Relaxed crystal structures

AuBSe2 (I-42d), relaxed in HSE06+D3:
{"group": "I-42d", "cell": {"a": 5.559, "c": 9.389}, "sites": [["Au", "4a", 0, 0, 0], ["B", "4b", 0, 0, 0.5], ["Se", "8d", 0.3251, 0.25, 0.125]]}

CuBSe2 (Pna21), relaxed in HSE06+D3:
{"group": "Pna2_1", "cell": {"a": 6.04, "b": 7.33, "c": 5.914}, "sites": [["Cu", "4a", 0.086, 0.6248, 0.995], ["B", "4a", 0.0639, 0.1267, -0.0124], ["Se", "4a", 0.0553, 0.1031, 0.3381], ["Se", "4a", 0.1087, 0.6459, 0.3902]]}

CuBSe2 (P21/c), relaxed in HSE06+D3:
{"group": "P2_1/c", "cell": {"a": 7.095, "b": 5.894, "c": 6.798, "beta": 82.66}, "sites": [["Cu", "4e", 0.3301, 0.0607, 0.9419], ["B", "4e", 0.1208, 0.5541, 0.7385], ["Se", "4e", 0.1223, 0.8928, 0.7341], ["Se", "4e", 0.3616, 0.4342, 0.7848]]}
